Relaxed structures: Cu10Sb3 with Ni on 4 of 20 Cu sites

The cell and atoms relaxed within their starting symmetry. The learned potential PET-MAD chose the sites of any additives.

The crystal (Cu16Ni4Sb6), relaxed in r2SCAN:
{"group": "P-6", "cell": {"a": 9.91, "c": 4.234}, "sites": [["Cu", "1e", "2/3", "1/3", 0], ["Cu", "3j", 0.032, 0.869, 0], ["Cu", "3j", 0.1921, 0.5181, 0], ["Cu", "3j", 0.4359, 0.3976, 0], ["Cu", "3k", 0.1589, 0.0265, 0.5], ["Cu", "3k", 0.5023, 0.2892, 0.5], ["Ni", "1d", "1/3", "2/3", 0.5], ["Ni", "3k", 0.0132, 0.4348, 0.5], ["Sb", "3j", 0.3614, 0.0961, 0], ["Sb", "3k", 0.1198, 0.7361, 0.5]]}
